Relaxed structures: I4/mmm Cs2HgO2(001) on P42/mnm SnO2(100)

3 cells of Cs2HgO2(001) on 4 of SnO2(100), with [1-10] along [001]; the film is strained by +4.0% and +2.8% in the plane and −1.9% along its normal. The learned potential PET-MAD placed the film on the substrate, for up to three pairs of terminations. DFT then relaxed up to 6 Å on each side of the interface, with the rest of the substrate held and the rest of the film rigid, and the same atoms of each slab alone.

The interface (18 Cs, 9 Hg, 82 O and 32 Sn atoms), relaxed in r2SCAN+rVV10:
141
Lattice="-6.4097 0 0 -3.2048 -9.5039 0 0 0 56" pbc="T T F"
O -6.411 -7.779 7.599
O -3.206 -7.779 7.599
O -6.411 -3.027 7.599
O -3.206 -3.027 7.599
Sn -8.013 -7.183 8.633
Sn -4.808 -7.183 8.633
Sn -4.808 -2.431 8.633
Sn -1.603 -2.431 8.633
O -6.41 -6.079 9.492
O -3.205 -6.079 9.492
O -6.41 -1.327 9.492
O -3.205 -1.327 9.492
O -8.013 -8.531 10.15
O -4.809 -8.531 10.15
O -4.809 -3.779 10.15
O -1.604 -3.779 10.15
Sn -6.411 -9.499 11.035
Sn -3.206 -9.499 11.035
Sn -6.411 -4.747 11.035
Sn -3.206 -4.747 11.035
O -8.013 -5.681 11.943
O -4.809 -5.681 11.943
O -4.809 -0.93 11.943
O -1.604 -0.93 11.943
O -6.41 -8.053 12.494
O -3.205 -8.053 12.494
O -6.41 -3.301 12.494
O -3.205 -3.301 12.494
Sn -8.012 -7.128 13.407
Sn -4.807 -7.128 13.407
Sn -4.807 -2.376 13.407
Sn -1.602 -2.376 13.407
O -6.41 -6.204 14.33
O -3.205 -6.204 14.33
O -6.41 -1.452 14.33
O -3.205 -1.452 14.33
O -8.012 -8.58 14.859
O -4.807 -8.58 14.859
O -4.807 -3.828 14.859
O -1.602 -3.828 14.859
Sn -6.41 -4.752 15.783
Sn -3.205 -4.752 15.783
Sn -3.205 0 15.783
Sn 0 0 15.783
O -8.012 -5.676 16.706
O -4.807 -5.676 16.706
O -4.807 -0.923 16.706
O -1.602 -0.923 16.706
O -6.41 -8.052 17.235
O -3.205 -8.052 17.235
O -6.41 -3.3 17.235
O -3.205 -3.3 17.235
Sn -8.012 -7.128 18.159
Sn -4.807 -7.128 18.159
Sn -4.807 -2.376 18.159
Sn -1.602 -2.376 18.159
O -6.41 -6.204 19.082
O -3.205 -6.204 19.082
O -6.41 -1.452 19.082
O -3.205 -1.452 19.082
O -8.012 -8.58 19.611
O -4.807 -8.58 19.611
O -4.807 -3.828 19.611
O -1.602 -3.828 19.611
Sn -6.41 -4.752 20.535
Sn -3.205 -4.752 20.535
Sn -3.205 0 20.535
Sn 0 0 20.535
O -8.012 -5.67 21.47
O -4.808 -5.67 21.47
O -4.809 -0.919 21.47
O -1.601 -0.919 21.47
O -6.41 -8.066 22.016
O -3.205 -8.059 22.006
O -6.41 -3.312 22.012
O -3.205 -3.313 22.012
Sn -8.016 -7.127 22.908
Sn -4.803 -7.127 22.908
Sn -4.808 -2.376 22.907
Sn -1.602 -2.376 22.907
O -6.41 -6.184 23.836
O -3.205 -6.167 23.843
O -6.41 -1.426 23.843
O -3.205 -1.423 23.829
O -8.023 -8.459 24.46
O -4.795 -8.46 24.46
O -4.809 -3.709 24.462
O -1.6 -3.71 24.462
Sn -6.41 -4.812 25.3
Sn -3.205 -4.786 25.32
Sn -6.41 -0.069 25.333
Sn -3.205 -0.03 25.282
O -8.011 -5.355 26.421
O -4.81 -5.358 26.42
O -4.786 -0.612 26.406
O -1.625 -0.61 26.407
Cs -3.226 -6.964 28.938
Cs -6.425 -3.97 29.117
Cs -3.226 -0.789 29.171
O -6.415 -7.049 29.75
O -3.22 -3.967 29.756
O -6.409 -0.782 29.783
Hg -6.435 -7.082 31.691
Hg -3.233 -3.943 31.701
Hg -6.435 -0.759 31.72
O -6.452 -7.102 33.661
O -3.245 -3.921 33.669
O -6.458 -0.751 33.687
Cs -3.239 -7.095 33.979
Cs -6.444 -3.926 33.979
Cs -3.239 -0.758 33.979
Cs -6.445 -7.094 36.476
Cs -3.24 -3.926 36.476
Cs -6.445 -0.758 36.476
O -3.24 -7.096 36.82
O -6.445 -3.928 36.82
O -3.24 -0.76 36.82
Hg -3.242 -7.096 38.802
Hg -6.447 -3.928 38.802
Hg -3.242 -0.76 38.802
O -3.243 -7.098 40.784
O -6.448 -3.93 40.784
O -3.243 -0.762 40.784
Cs -6.444 -7.095 41.129
Cs -3.239 -3.926 41.129
Cs -6.444 -0.758 41.129
Cs -3.24 -7.094 43.626
Cs -6.445 -3.926 43.626
Cs -3.24 -0.758 43.626
O -6.445 -7.096 43.97
O -3.24 -3.928 43.97
O -6.445 -0.76 43.97
Hg -6.445 -7.092 45.936
Hg -3.24 -3.924 45.936
Hg -6.445 -0.756 45.936
O -6.444 -7.09 47.899
O -3.239 -3.922 47.899
O -6.444 -0.754 47.899
Cs -3.24 -7.091 48.349
Cs -6.444 -3.923 48.349
Cs -3.24 -0.755 48.349

The strained slab of I4/mmm Cs2HgO2(001) alone (18 Cs, 9 Hg and 18 O atoms), relaxed in r2SCAN+rVV10:
45
Lattice="-6.4097 0 0 -3.2048 -9.5039 0 0 0 33.6" pbc="T T F"
Cs -3.242 -7.098 7.336
Cs -6.442 -3.933 7.331
Cs -3.244 -0.764 7.334
O -6.43 -7.094 7.719
O -3.232 -3.929 7.717
O -6.428 -0.761 7.717
Hg -6.444 -7.098 9.682
Hg -3.24 -3.93 9.681
Hg -6.443 -0.762 9.681
O -6.456 -7.1 11.648
O -3.247 -3.931 11.647
O -6.456 -0.763 11.647
Cs -3.24 -7.101 11.992
Cs -6.445 -3.933 11.992
Cs -3.24 -0.765 11.992
Cs -6.446 -7.101 14.489
Cs -3.241 -3.933 14.489
Cs -6.446 -0.765 14.489
O -3.241 -7.102 14.833
O -6.446 -3.934 14.833
O -3.241 -0.766 14.833
Hg -3.243 -7.103 16.815
Hg -6.447 -3.935 16.815
Hg -3.243 -0.767 16.815
O -3.244 -7.105 18.797
O -6.449 -3.937 18.797
O -3.244 -0.769 18.797
Cs -6.445 -7.101 19.142
Cs -3.24 -3.933 19.142
Cs -6.445 -0.765 19.142
Cs -3.241 -7.101 21.639
Cs -6.446 -3.933 21.639
Cs -3.241 -0.765 21.639
O -6.446 -7.102 21.983
O -3.241 -3.934 21.983
O -6.446 -0.766 21.983
Hg -6.446 -7.099 23.948
Hg -3.241 -3.931 23.948
Hg -6.446 -0.763 23.948
O -6.445 -7.097 25.912
O -3.24 -3.929 25.912
O -6.445 -0.761 25.912
Cs -3.241 -7.098 26.361
Cs -6.445 -3.93 26.361
Cs -3.241 -0.762 26.361
